Relaxed point defects in CuNb3O8 (P21/c)

Each is one defect in a periodic cell, named by the atoms that it adds and removes. Nearby atoms may have rearranged, and its site needn't be the most stable one. Unless it was free, the lattice is the bulk crystal's, which may come from another functional.

Cu in place of one O atom (Cu9Nb24O63, charge -1), loosely relaxed in r2SCAN:
96
Lattice="7.5227 -5.0467 -0.0145 7.5227 5.0467 -0.0145 2.9837 0 14.6112" pbc="T T T"
O 2.45 -0.491 0.602
O 10.073 -0.391 0.638
O 6.247 -2.101 0.686
O 6.219 2.948 0.681
Nb 5.317 1.307 1.132
Nb 12.865 1.283 1.062
Cu 8.993 -3.792 1.182
Cu 8.961 1.266 1.183
O 7.135 0.399 1.448
O 14.682 0.387 1.417
O 11.154 2.178 1.421
O 3.59 2.189 1.458
O 8.638 -2.002 2.281
O 4.763 -0.354 2.288
O 12.32 -0.348 2.274
O 8.615 3.009 2.279
Nb 6.937 -1.257 2.416
Nb 6.927 3.79 2.407
Nb 3.091 -1.303 2.454
Nb 10.632 -1.262 2.491
O 5.898 -2.894 3.135
O 2.112 0.387 3.145
O 5.873 2.157 3.145
O 9.644 0.388 3.16
O 10.652 2.905 4.138
O 10.671 -2.14 4.172
O 6.888 -0.364 4.174
O 14.417 -0.376 4.166
Nb 9.674 -3.832 4.833
Nb 9.669 1.236 4.867
Nb 5.843 1.255 4.919
Nb 13.368 1.26 4.881
O 8.004 -2.891 5.02
O 4.156 0.487 5.017
O 11.678 0.502 5.004
O 7.986 2.161 5.02
O 9.167 -0.376 5.838
O 9.17 4.662 5.834
O 5.628 -2.139 5.876
O 5.624 2.914 5.883
Cu 3.775 -1.305 6.123
Cu 11.287 -1.289 6.092
Nb 7.441 -1.248 6.218
Nb 7.437 3.805 6.21
O 6.543 0.408 6.647
O 14.061 0.41 6.627
O 10.296 -3.051 6.699
O 10.252 2.017 6.709
O 7.738 -2.027 7.863
O 3.941 -0.457 7.948
O 11.404 -0.424 7.909
O 7.695 3.012 7.886
Nb 10.528 -3.882 8.367
Nb 10.439 1.201 8.411
Cu 14.163 1.236 8.413
Cu 6.745 1.247 8.52
O 8.808 -4.712 8.669
O 4.869 2.068 8.684
O 12.313 2.1 8.698
O 8.784 0.354 8.781
O 10.009 -2.223 9.553
Nb 12.032 -1.346 9.578
O 13.781 -0.558 9.553
O 6.321 -0.502 9.613
O 9.986 2.874 9.576
Nb 4.647 -1.318 9.688
Nb 8.259 -1.376 9.848
Nb 8.312 3.803 9.769
O 7.163 -2.982 10.279
O 3.596 0.339 10.404
O 11.044 0.343 10.408
O 7.372 2.186 10.497
O 15.871 -0.234 11.348
O 12.248 -2.128 11.428
O 8.407 -0.293 11.477
Cu 13.565 -0.129 11.518
O 12.123 2.881 11.463
Nb 11.298 -3.789 12.144
Nb 7.75 -3.367 12.112
Nb 11.112 1.235 12.168
Nb 7.489 1.267 12.178
O 9.653 -2.873 12.338
O 5.734 0.396 12.362
O 9.442 2.088 12.362
O 6.839 -2.047 13.125
O 14.519 -2.088 13.187
O 3.339 -0.379 13.16
O 11.008 -0.364 13.218
Cu 9.007 3.865 13.423
Nb 5.087 -1.279 13.544
Cu 9.194 -1.183 13.52
Nb 12.797 -1.286 13.623
O 11.809 2.092 13.941
O 11.863 -2.929 13.957
O 15.65 0.602 13.956
O 8.064 0.516 14.064

Cu in place of one O atom (Cu9Nb24O63, charge -3), loosely relaxed in r2SCAN:
96
Lattice="7.5227 -5.0467 -0.0145 7.5227 5.0467 -0.0145 2.9837 0 14.6112" pbc="T T T"
O 9.993 -0.516 0.529
O 6.236 -2.12 0.645
O 2.474 -0.496 0.565
O 6.228 2.915 0.641
Nb 5.294 1.266 1.092
Nb 12.832 1.299 1.117
Cu 9.012 -3.774 1.166
Cu 8.988 1.24 1.164
O 7.142 0.398 1.43
O 14.7 0.395 1.396
O 11.13 2.145 1.429
O 3.605 2.154 1.428
O 8.599 3.01 2.244
O 8.596 -2.01 2.264
O 4.784 -0.382 2.253
O 12.338 -0.383 2.25
Nb 6.892 -1.257 2.39
Nb 10.577 -1.231 2.397
Nb 6.908 3.797 2.352
Nb 3.038 -1.271 2.465
O 5.897 -2.919 3.126
O 2.137 0.401 3.134
O 9.673 0.4 3.122
O 5.87 2.139 3.115
O 10.619 -2.124 4.087
O 14.414 -0.399 4.138
O 10.618 2.93 4.13
O 6.87 -0.393 4.197
Nb 9.714 -3.763 4.821
Nb 9.722 1.202 4.876
Nb 13.395 1.25 4.909
Nb 5.857 1.296 4.88
O 4.162 0.513 5.029
O 11.688 0.478 5.012
O 7.974 2.129 5.011
O 7.988 -2.889 5.052
O 9.071 -0.367 5.801
O 9.16 4.683 5.824
O 5.583 -2.16 5.891
O 5.602 2.923 5.859
Cu 3.746 -1.271 6.095
Cu 11.317 -1.239 6.108
Nb 7.48 3.783 6.145
Nb 7.34 -1.17 6.219
O 14.096 0.391 6.617
O 10.293 -2.999 6.74
O 6.481 0.454 6.702
O 10.255 2.071 6.695
Cu 8.398 -3.002 7.489
O 4.003 -0.447 7.923
O 7.752 3.072 7.863
O 11.442 -0.393 7.966
Nb 10.783 -3.838 8.431
Nb 10.456 1.252 8.393
Cu 6.801 1.302 8.521
Cu 14.078 1.313 8.594
O 12.502 -2.867 8.722
O 8.806 0.368 8.693
O 12.321 2.124 8.697
O 8.998 -4.645 8.793
O 6.354 -0.619 9.428
O 10.084 -2.149 9.566
Nb 8.296 -1.392 9.594
O 13.864 -0.464 9.575
O 10.02 2.906 9.557
Nb 4.641 -1.324 9.723
Nb 12.138 -1.203 9.683
Nb 8.306 3.854 9.726
O 3.696 0.38 10.418
O 11.12 0.408 10.422
O 7.402 2.14 10.436
O 7.39 -2.903 10.552
O 8.376 -0.385 11.349
O 12.143 -2.131 11.448
O 15.932 -0.38 11.435
O 12.168 2.877 11.467
Nb 7.498 1.18 12.073
Nb 11.142 -3.789 12.219
Nb 11.115 1.223 12.245
Nb 14.98 1.231 12.198
O 9.449 -3.036 12.33
O 5.746 0.341 12.31
O 13.226 0.37 12.322
O 9.433 2.026 12.326
O 14.442 -2.17 13.104
O 6.921 -2.153 13.194
O 3.367 -0.41 13.159
O 10.871 -0.423 13.167
Cu 9.013 -1.272 13.401
Nb 12.78 -1.321 13.441
Cu 9.044 3.768 13.418
Nb 5.217 -1.29 13.497
O 11.831 -2.956 13.924
O 11.808 2.108 13.939
O 8.039 0.501 14.007
O 15.598 0.48 14.041

Cu in place of one O atom (Cu9Nb24O63, charge +2, atomic moments summing to 1 μB), loosely relaxed in r2SCAN:
96
Lattice="7.5227 -5.0467 -0.0145 7.5227 5.0467 -0.0145 2.9837 0 14.6112" pbc="T T T"
O 6.222 -2.119 0.631
O 2.455 -0.491 0.603
O 9.994 -0.485 0.579
O 6.209 2.92 0.662
Nb 12.863 1.279 1.038
Nb 5.317 1.259 1.073
Cu 8.982 -3.825 1.164
Cu 9.001 1.248 1.154
O 7.147 0.39 1.394
O 14.651 0.368 1.418
O 3.579 2.131 1.418
O 11.122 2.132 1.419
O 8.614 -2.065 2.25
O 4.765 -0.376 2.262
O 12.293 -0.367 2.257
O 8.607 2.99 2.26
Nb 3.102 -1.334 2.447
Nb 6.95 -1.25 2.368
Nb 10.636 -1.316 2.391
Nb 6.919 3.743 2.385
O 5.871 -2.891 3.07
O 9.625 0.336 3.121
O 5.863 2.121 3.121
O 2.099 0.34 3.163
O 10.66 -2.171 4.113
O 10.639 2.877 4.135
O 6.884 -0.437 4.162
O 14.437 -0.408 4.188
Nb 9.698 -3.8 4.786
Nb 9.724 1.163 4.804
Nb 13.409 1.256 4.771
Nb 5.821 1.201 4.875
O 7.977 -2.942 5.012
O 4.131 0.424 5.04
O 11.702 0.494 4.963
O 7.996 2.072 4.985
O 9.206 -0.414 5.845
O 5.643 2.836 5.849
O 5.667 -2.244 5.911
O 9.156 4.723 5.905
Cu 11.316 -1.362 6.031
Cu 3.836 -1.31 6.13
Nb 7.587 3.697 6.113
Nb 7.467 -1.273 6.211
O 6.556 0.36 6.621
O 10.285 -3.024 6.695
O 10.285 2.047 6.698
Cu 13.189 -0.028 7.081
O 7.729 -2.032 7.901
O 7.689 3.062 7.875
O 3.938 -0.385 7.978
O 11.476 -0.344 7.961
Nb 10.566 -3.787 8.377
Cu 6.687 1.312 8.449
Nb 10.519 1.318 8.403
Cu 14.327 1.35 8.631
O 12.369 -2.859 8.718
O 8.828 0.41 8.728
O 12.37 2.175 8.743
O 8.829 -4.637 8.756
O 10.021 -2.113 9.567
O 6.352 -0.454 9.58
O 13.832 -0.465 9.591
O 10.003 2.926 9.573
Nb 4.664 -1.216 9.723
Nb 12.137 -1.256 9.763
Nb 8.349 -1.178 9.777
Nb 8.318 3.856 9.761
O 3.604 0.409 10.443
O 11.105 0.4 10.429
O 7.348 2.178 10.448
O 7.365 -2.847 10.476
O 15.908 -0.339 11.426
O 12.143 -2.141 11.488
O 8.404 -0.342 11.466
O 12.144 2.925 11.472
Nb 7.391 1.333 12.139
Nb 11.081 -3.79 12.211
Nb 11.091 1.299 12.196
Nb 14.917 1.32 12.153
O 9.409 -2.99 12.339
O 5.731 0.379 12.339
O 13.258 0.379 12.318
O 9.402 2.062 12.332
O 6.916 -2.139 13.187
O 14.428 -2.135 13.153
O 3.355 -0.38 13.201
O 10.898 -0.361 13.17
Cu 9.04 -1.223 13.407
Cu 9.022 3.802 13.422
Nb 5.182 -1.268 13.527
Nb 12.689 -1.274 13.511
O 11.807 -2.921 13.937
O 11.813 2.131 13.932
O 8.035 0.489 14.006
O 15.561 0.472 13.984

Cu in place of one O atom (Cu9Nb24O63, charge -2, atomic moments summing to 0.9 μB), loosely relaxed in r2SCAN:
96
Lattice="7.5227 -5.0467 -0.0145 7.5227 5.0467 -0.0145 2.9837 0 14.6112" pbc="T T T"
O 9.995 -0.515 0.532
O 2.471 -0.495 0.565
O 6.22 2.919 0.65
O 6.233 -2.119 0.652
Nb 5.293 1.271 1.083
Nb 12.835 1.298 1.113
Cu 9.003 -3.782 1.162
Cu 8.983 1.237 1.158
O 7.136 0.394 1.423
O 14.687 0.39 1.398
O 3.59 2.148 1.423
O 11.124 2.148 1.421
O 8.606 3.004 2.241
O 8.597 -2.019 2.266
O 4.779 -0.372 2.255
O 12.326 -0.375 2.25
Nb 6.9 -1.259 2.387
Nb 10.594 -1.247 2.4
Nb 6.92 3.79 2.364
Nb 3.055 -1.278 2.468
O 5.889 -2.91 3.129
O 2.126 0.384 3.128
O 9.668 0.381 3.11
O 5.865 2.144 3.112
O 10.635 -2.124 4.086
O 14.417 -0.391 4.137
O 10.644 2.933 4.132
O 6.867 -0.39 4.19
Nb 9.713 -3.77 4.808
Nb 9.712 1.204 4.857
Nb 13.39 1.247 4.906
Nb 5.846 1.301 4.878
O 4.161 0.506 5.028
O 11.687 0.479 5.01
O 7.977 2.143 5.006
O 7.993 -2.895 5.057
O 9.084 -0.366 5.786
O 9.167 4.68 5.831
O 5.591 -2.162 5.892
O 5.61 2.928 5.858
Cu 3.75 -1.281 6.104
Cu 11.322 -1.243 6.114
Nb 7.345 -1.161 6.194
Nb 7.489 3.785 6.151
O 14.096 0.392 6.614
O 10.292 -3.001 6.739
O 6.498 0.465 6.688
O 10.256 2.052 6.698
Cu 8.391 -2.99 7.493
O 4.01 -0.45 7.923
O 7.751 3.071 7.867
O 11.443 -0.392 7.968
Nb 10.795 -3.84 8.421
Nb 10.457 1.248 8.395
Cu 6.8 1.302 8.504
Cu 14.065 1.308 8.591
O 12.502 -2.863 8.721
O 8.803 0.359 8.686
O 12.316 2.127 8.693
O 8.992 -4.642 8.775
O 6.361 -0.614 9.438
O 10.081 -2.157 9.563
Nb 8.314 -1.376 9.642
O 13.865 -0.467 9.582
O 10.018 2.902 9.559
Nb 4.653 -1.321 9.726
Nb 12.142 -1.201 9.693
Nb 8.32 3.868 9.725
O 3.687 0.376 10.413
O 11.117 0.405 10.424
O 7.4 2.135 10.427
O 7.38 -2.909 10.548
O 12.146 -2.133 11.449
O 8.381 -0.376 11.386
O 15.925 -0.38 11.441
O 12.17 2.875 11.468
Nb 7.485 1.202 12.068
Nb 11.134 -3.793 12.211
Nb 11.107 1.23 12.243
Nb 14.969 1.242 12.193
O 9.445 -3.036 12.332
O 5.744 0.345 12.307
O 13.232 0.363 12.328
O 9.428 2.033 12.334
O 14.445 -2.171 13.118
O 6.923 -2.155 13.194
O 3.368 -0.408 13.162
O 10.876 -0.416 13.171
Cu 9.023 -1.27 13.412
Cu 9.042 3.776 13.425
Nb 5.214 -1.288 13.501
Nb 12.77 -1.324 13.452
O 11.823 -2.955 13.922
O 11.81 2.113 13.938
O 8.036 0.495 14.008
O 15.589 0.481 14.041

Cu in place of one Nb atom (Cu9Nb23O64, charge -4), loosely relaxed in r2SCAN:
96
Lattice="7.5227 -5.0467 -0.0145 7.5227 5.0467 -0.0145 2.9837 0 14.6112" pbc="T T T"
O 10.024 -0.507 0.536
O 6.209 -2.132 0.603
O 2.445 -0.497 0.567
O 6.211 2.931 0.631
Nb 5.331 1.303 1.122
Nb 12.863 1.286 1.098
Cu 8.967 -3.83 1.175
Cu 8.988 1.23 1.171
O 7.135 0.365 1.319
O 14.635 0.354 1.393
O 3.58 2.146 1.433
O 11.114 2.135 1.426
O 8.622 -2.033 2.22
O 4.766 -0.396 2.228
O 12.286 -0.385 2.254
O 8.614 3.007 2.264
Nb 6.921 -1.256 2.38
Nb 3.077 -1.319 2.507
Nb 10.602 -1.3 2.452
Nb 6.898 3.736 2.457
O 5.886 -2.886 3.081
O 2.131 0.362 3.133
O 9.644 0.352 3.106
O 5.897 2.134 3.091
O 6.92 -0.319 4.023
O 10.682 -2.154 4.13
O 14.438 -0.402 4.133
O 10.67 2.905 4.141
Nb 9.675 -3.815 4.839
O 8.018 -3.003 4.922
Nb 9.692 1.088 4.899
Nb 13.421 1.412 4.95
O 4.182 0.466 5.019
O 11.722 0.569 4.977
O 8.031 2.143 5.036
Nb 5.931 1.131 5.064
O 5.633 2.945 5.827
O 9.187 4.658 5.847
O 5.562 -2.106 5.889
O 9.294 -0.384 5.895
Cu 3.747 -1.265 6.129
Cu 11.314 -1.274 6.061
Nb 7.433 3.79 6.141
Cu 7.519 -1.264 6.201
O 14.09 0.407 6.597
O 10.313 -3.031 6.714
O 6.521 0.471 6.683
O 10.294 2.074 6.733
O 11.48 -0.387 7.941
O 7.704 3.073 7.879
O 7.736 -2.121 7.957
O 3.936 -0.39 7.984
Nb 10.565 -3.783 8.399
Nb 10.569 1.258 8.384
Cu 14.206 1.291 8.4
Cu 6.744 1.28 8.462
O 12.406 -2.892 8.714
O 12.386 2.158 8.731
O 8.867 -4.664 8.774
O 8.859 0.416 8.753
Nb 8.284 -1.307 9.508
O 13.846 -0.437 9.546
O 10.068 -2.125 9.573
O 6.314 -0.463 9.61
O 10.006 2.916 9.568
Nb 4.635 -1.239 9.712
Nb 12.161 -1.248 9.68
Nb 8.302 3.814 9.741
O 11.141 0.397 10.422
O 7.351 2.155 10.449
O 7.392 -2.864 10.549
O 3.612 0.402 10.452
O 8.361 -0.378 11.433
O 15.886 -0.373 11.418
O 12.153 -2.131 11.455
O 12.131 2.909 11.465
Nb 7.473 1.16 12.092
Nb 11.125 -3.774 12.222
Nb 11.103 1.248 12.21
Nb 14.954 1.305 12.174
O 9.429 -3.026 12.338
O 5.708 0.373 12.344
O 13.254 0.38 12.323
O 9.42 2.039 12.305
O 14.453 -2.148 13.113
O 6.885 -2.144 13.193
O 3.334 -0.389 13.181
O 10.899 -0.395 13.154
Cu 9.041 -1.234 13.405
Cu 8.997 3.79 13.426
Nb 5.16 -1.281 13.523
Nb 12.785 -1.308 13.475
O 11.822 -2.933 13.938
O 11.791 2.109 13.942
O 8.004 0.547 14.018
O 15.56 0.495 14.01

Cu in place of one Nb atom (Cu9Nb23O64, charge -3, atomic moments summing to 1 μB), loosely relaxed in r2SCAN:
96
Lattice="7.5227 -5.0467 -0.0145 7.5227 5.0467 -0.0145 2.9837 0 14.6112" pbc="T T T"
O 10.021 -0.511 0.549
O 6.206 -2.13 0.608
O 2.431 -0.488 0.579
O 6.206 2.933 0.646
Nb 5.33 1.294 1.109
Nb 12.868 1.281 1.095
Cu 8.977 -3.824 1.183
Cu 8.99 1.231 1.169
O 7.135 0.369 1.321
O 14.635 0.354 1.407
O 3.581 2.144 1.442
O 11.115 2.135 1.426
O 8.618 -2.046 2.233
O 4.757 -0.392 2.231
O 12.283 -0.383 2.266
O 8.61 3.006 2.265
Nb 6.925 -1.254 2.37
Nb 3.079 -1.326 2.491
Nb 10.61 -1.306 2.45
Nb 6.898 3.733 2.459
O 5.892 -2.886 3.094
O 9.643 0.349 3.115
O 5.894 2.132 3.111
O 2.121 0.366 3.154
O 6.908 -0.304 4.013
O 10.681 -2.159 4.142
O 14.436 -0.383 4.143
O 10.668 2.891 4.125
Nb 9.67 -3.807 4.836
Nb 9.673 1.097 4.891
Nb 13.407 1.387 4.933
O 8.011 -2.963 4.985
O 4.178 0.446 5.044
O 11.721 0.565 4.989
Nb 5.918 1.144 5.043
O 8.038 2.155 5.02
O 5.64 2.924 5.839
O 5.584 -2.092 5.89
O 9.266 -0.383 5.883
O 9.202 4.659 5.854
Cu 3.747 -1.282 6.113
Cu 7.485 -1.292 6.136
Cu 11.309 -1.283 6.071
Nb 7.446 3.798 6.151
O 6.589 0.435 6.649
O 14.086 0.404 6.596
O 10.316 -3.036 6.712
O 10.313 2.078 6.719
O 11.475 -0.383 7.94
O 7.71 3.06 7.87
O 7.739 -2.132 7.966
O 3.944 -0.38 7.993
Nb 10.561 -3.783 8.401
Cu 6.738 1.279 8.432
Nb 10.57 1.258 8.386
Cu 14.188 1.293 8.394
O 12.405 -2.887 8.707
O 8.862 0.411 8.745
O 12.383 2.163 8.73
O 8.867 -4.67 8.767
Nb 8.288 -1.311 9.511
O 13.85 -0.436 9.535
O 10.069 -2.126 9.575
O 6.319 -0.461 9.602
O 10.005 2.914 9.565
Nb 4.641 -1.237 9.72
Nb 12.168 -1.247 9.685
Nb 8.307 3.818 9.752
O 11.145 0.403 10.414
O 7.342 2.155 10.431
O 3.614 0.403 10.452
O 7.392 -2.856 10.555
O 8.363 -0.372 11.43
O 15.887 -0.37 11.42
O 12.156 -2.127 11.454
O 12.133 2.912 11.467
Nb 7.465 1.166 12.077
Nb 11.125 -3.772 12.222
Nb 11.099 1.25 12.208
Nb 14.952 1.315 12.18
O 9.429 -3.023 12.343
O 5.71 0.372 12.345
O 13.259 0.38 12.324
O 9.415 2.044 12.303
O 14.455 -2.148 13.114
O 6.882 -2.143 13.203
O 3.334 -0.385 13.182
O 10.903 -0.391 13.154
Cu 9.046 -1.235 13.395
Cu 8.996 3.786 13.427
Nb 5.156 -1.277 13.528
Nb 12.788 -1.306 13.479
O 11.823 -2.927 13.938
O 11.788 2.114 13.94
O 8.003 0.542 14.014
O 15.563 0.489 14.014

Nb in place of one O atom (Cu8Nb25O63, charge +1), loosely relaxed in r2SCAN:
96
Lattice="7.5227 -5.0467 -0.0145 7.5227 5.0467 -0.0145 2.9837 0 14.6112" pbc="T T T"
O 6.228 -2.118 0.625
O 2.478 -0.513 0.588
O 9.974 -0.473 0.554
O 6.207 2.925 0.649
Nb 12.861 1.272 1.037
Nb 5.315 1.275 1.091
Cu 8.995 -3.827 1.167
Cu 8.974 1.233 1.15
O 7.136 0.379 1.406
O 14.66 0.37 1.384
O 3.578 2.147 1.418
O 11.127 2.128 1.421
O 12.295 -0.356 2.236
O 8.62 2.971 2.249
O 8.614 -2.045 2.273
Nb 6.926 -1.28 2.346
O 4.762 -0.38 2.263
Nb 3.099 -1.339 2.449
Nb 10.625 -1.272 2.355
Nb 6.943 3.759 2.373
O 5.883 -2.911 3.1
O 2.081 0.319 3.098
O 9.632 0.364 3.136
O 5.883 2.13 3.116
O 10.719 -2.121 4.071
O 6.873 -0.405 4.148
O 14.414 -0.414 4.128
O 10.672 2.882 4.151
Nb 9.844 -3.764 4.697
Nb 9.729 1.2 4.816
Nb 13.367 1.227 4.81
Nb 5.848 1.243 4.886
O 8.027 -2.912 5.013
O 4.161 0.424 5.013
O 11.69 0.448 5.013
O 8.007 2.108 4.983
O 5.636 -2.191 5.831
O 9.197 -0.386 5.845
O 5.631 2.901 5.855
O 9.159 4.708 5.884
Cu 3.806 -1.322 6.143
Nb 7.446 -1.182 6.069
Cu 11.395 -1.245 6.195
Nb 7.473 3.672 6.171
O 14.154 0.382 6.572
O 6.53 0.451 6.637
O 10.385 -2.977 6.682
O 10.29 2.015 6.711
Nb 8.45 -3.662 7.048
O 7.732 3.022 7.886
O 3.928 -0.468 7.972
O 11.486 -0.365 7.984
Cu 6.661 -2.414 8.306
Nb 10.531 1.245 8.401
Nb 10.695 -3.844 8.505
Cu 6.749 1.274 8.469
O 12.466 -2.834 8.724
O 8.79 0.307 8.67
O 12.342 2.153 8.723
O 16.313 0.334 8.785
O 10.025 -2.145 9.57
O 6.327 -0.564 9.576
O 10.007 2.859 9.601
Nb 12.209 -1.217 9.719
O 13.9 -0.53 9.699
Nb 4.595 -1.261 9.78
Nb 8.316 3.811 9.834
Nb 8.411 -1.194 9.853
O 11.079 0.379 10.435
O 7.363 2.094 10.447
O 7.377 -2.842 10.489
O 3.605 0.379 10.473
O 12.13 -2.149 11.489
O 8.411 -0.36 11.536
O 15.954 -0.38 11.504
O 12.138 2.874 11.488
Nb 14.911 1.284 12.113
Nb 7.379 1.315 12.173
Nb 11.062 1.253 12.216
Nb 11.094 -3.774 12.258
O 9.404 -3.019 12.326
O 5.729 0.341 12.336
O 13.232 0.364 12.312
O 9.39 2.044 12.343
O 6.917 -2.183 13.183
O 14.413 -2.139 13.154
O 3.377 -0.395 13.21
O 10.86 -0.395 13.191
Cu 9 -1.247 13.433
Cu 9.045 3.801 13.438
Nb 5.191 -1.305 13.532
Nb 12.675 -1.28 13.482
O 11.798 2.102 13.937
O 11.797 -2.933 13.968
O 8.009 0.495 14.031
O 15.538 0.48 13.993

Nb in place of one O atom (Cu8Nb25O63, charge +3, atomic moments summing to 1.8 μB), loosely relaxed in r2SCAN:
96
Lattice="7.5227 -5.0467 -0.0145 7.5227 5.0467 -0.0145 2.9837 0 14.6112" pbc="T T T"
O 6.253 -2.099 0.634
O 2.496 -0.5 0.566
O 9.986 -0.484 0.556
O 6.224 2.934 0.654
Nb 12.911 1.285 1.042
Cu 9.03 -3.8 1.142
Cu 8.973 1.239 1.14
Nb 5.317 1.285 1.07
O 7.134 0.402 1.418
O 14.702 0.389 1.386
O 11.152 2.125 1.399
O 3.588 2.167 1.424
O 12.309 -0.343 2.227
O 8.633 2.997 2.237
O 8.625 -2.031 2.298
O 4.761 -0.355 2.257
Nb 3.126 -1.356 2.394
Nb 6.945 -1.259 2.36
Nb 10.64 -1.249 2.369
Nb 6.956 3.782 2.357
O 5.909 -2.899 3.094
O 2.081 0.354 3.062
O 9.636 0.384 3.115
O 5.853 2.158 3.099
O 10.705 -2.105 4.117
O 14.363 -0.413 4.148
O 10.669 2.931 4.136
O 6.852 -0.392 4.19
Nb 9.836 -3.782 4.634
Nb 5.813 1.31 4.832
Nb 9.704 1.27 4.779
Nb 13.392 1.256 4.825
O 7.974 2.147 4.93
O 4.137 0.451 5.013
O 11.694 0.531 5.014
O 8.029 -2.918 5.099
O 13.021 -2.136 5.843
O 9.185 -0.359 5.813
O 9.078 4.761 5.826
O 5.689 -2.201 5.925
Cu 3.828 -1.323 6.125
Cu 11.233 -1.243 6.117
Nb 7.4 -1.054 6.118
Nb 7.329 3.73 6.133
O 6.526 0.521 6.649
O 10.206 -3.115 6.749
O 10.227 2.063 6.682
Nb 8.193 -3.897 7.038
O 7.736 -2.049 7.788
O 3.985 -0.439 7.932
O 11.443 -0.398 7.945
O 7.664 3.131 7.881
Nb 10.486 1.231 8.335
Nb 10.788 -3.827 8.48
Cu 6.786 1.308 8.5
O 12.295 2.166 8.622
O 12.476 -2.869 8.7
O 8.771 0.355 8.686
O 8.875 -4.684 8.764
Cu 13.88 1.23 8.995
O 10.039 -2.147 9.56
O 6.359 -0.551 9.553
O 10.02 2.864 9.557
Nb 4.665 -1.285 9.717
Nb 12.116 -1.226 9.732
O 13.862 -0.569 9.66
Nb 8.359 -1.224 9.8
Nb 8.328 3.722 9.821
O 3.65 0.368 10.419
O 11.113 0.404 10.404
O 7.376 2.09 10.438
O 7.402 -2.89 10.467
O 15.953 -0.366 11.415
O 12.176 2.87 11.447
O 12.14 -2.163 11.454
O 8.439 -0.374 11.454
Nb 11.111 -3.794 12.224
Nb 7.402 1.297 12.191
Nb 11.088 1.279 12.2
Nb 14.953 1.294 12.18
O 9.434 -3.019 12.326
O 5.751 0.342 12.32
O 13.281 0.359 12.311
O 9.411 2.057 12.321
O 14.425 -2.148 13.124
O 6.94 -2.153 13.166
O 3.383 -0.409 13.177
O 10.892 -0.39 13.152
Cu 9.045 -1.234 13.414
Cu 9.047 3.803 13.427
Nb 5.192 -1.297 13.514
Nb 12.686 -1.276 13.485
O 11.818 -2.941 13.932
O 11.817 2.101 13.923
O 8.042 0.487 14.004
O 15.587 0.468 13.99

Nb in place of one O atom (Cu8Nb25O63, charge +5), loosely relaxed in r2SCAN:
96
Lattice="7.5227 -5.0467 -0.0145 7.5227 5.0467 -0.0145 2.9837 0 14.6112" pbc="T T T"
O 6.27 -2.101 0.64
O 2.509 -0.488 0.566
O 9.999 -0.508 0.574
O 6.213 2.895 0.633
Nb 5.303 1.219 1.033
Cu 9.023 -3.81 1.133
Cu 9.006 1.241 1.147
Nb 12.909 1.288 1.063
O 7.148 0.404 1.424
O 14.704 0.383 1.391
O 3.6 2.141 1.429
O 11.154 2.126 1.403
O 12.314 -0.356 2.226
O 8.625 3.005 2.224
O 8.641 -2.07 2.332
Nb 6.973 -1.265 2.338
O 4.776 -0.367 2.274
Nb 6.928 3.743 2.276
Nb 3.113 -1.354 2.396
Nb 10.662 -1.29 2.361
O 5.917 -2.899 3.086
O 2.08 0.373 3.056
O 9.644 0.357 3.097
O 5.839 2.13 3.129
O 14.309 -0.419 4.134
O 10.637 2.917 4.124
O 10.7 -2.089 4.171
O 6.858 -0.462 4.227
Nb 9.784 -3.747 4.619
Nb 5.784 1.148 4.762
Nb 9.752 1.209 4.758
Nb 13.398 1.334 4.821
O 7.986 2.097 4.884
O 4.07 0.424 5.011
O 11.697 0.558 5.03
O 7.978 -2.995 5.194
O 9.159 -0.395 5.805
Nb 7.223 3.642 5.845
O 9.035 4.764 5.773
O 5.655 -2.166 5.93
O 5.492 2.807 5.859
Cu 3.766 -1.322 6.125
Cu 11.375 -1.161 6.096
Nb 7.433 -1.101 6.222
O 6.546 0.504 6.652
O 10.14 2.082 6.678
O 10.08 -3.249 6.802
Nb 8.181 -4.098 7.167
O 15.02 -0.967 7.686
O 7.719 -2.24 7.801
O 4.045 -0.428 7.912
O 11.439 -0.37 7.948
Nb 10.402 1.242 8.322
Nb 10.95 -3.783 8.473
Cu 6.785 1.244 8.548
O 8.716 0.264 8.603
O 12.243 2.139 8.585
O 12.577 -2.795 8.66
O 9.071 -4.557 8.886
Cu 13.685 1.281 9.364
O 6.388 -0.654 9.545
O 9.932 2.886 9.458
O 10.112 -2.129 9.552
Nb 4.663 -1.312 9.703
Nb 8.389 -1.28 9.83
Nb 12.066 -1.155 9.753
O 13.851 -0.56 9.832
Nb 8.291 3.858 9.808
O 7.411 2.094 10.316
O 3.735 0.392 10.388
O 11.065 0.433 10.418
O 7.479 -2.928 10.513
O 12.142 -2.145 11.446
O 8.469 -0.371 11.439
O 16.014 -0.379 11.429
O 12.161 2.856 11.432
Nb 7.415 1.33 12.092
Nb 11.132 -3.779 12.208
O 9.461 -3.005 12.345
O 5.785 0.347 12.29
Nb 11.084 1.292 12.25
Nb 14.978 1.297 12.272
O 9.401 2.059 12.325
O 13.299 0.38 12.353
O 14.439 -2.15 13.074
O 6.948 -2.143 13.176
O 3.397 -0.404 13.157
O 10.912 -0.392 13.17
Cu 9.061 -1.226 13.411
Cu 9.064 3.788 13.418
Nb 5.195 -1.259 13.506
Nb 12.707 -1.284 13.487
O 11.844 -2.954 13.922
O 11.828 2.13 13.935
O 15.627 0.437 14.01
O 8.029 0.48 13.969
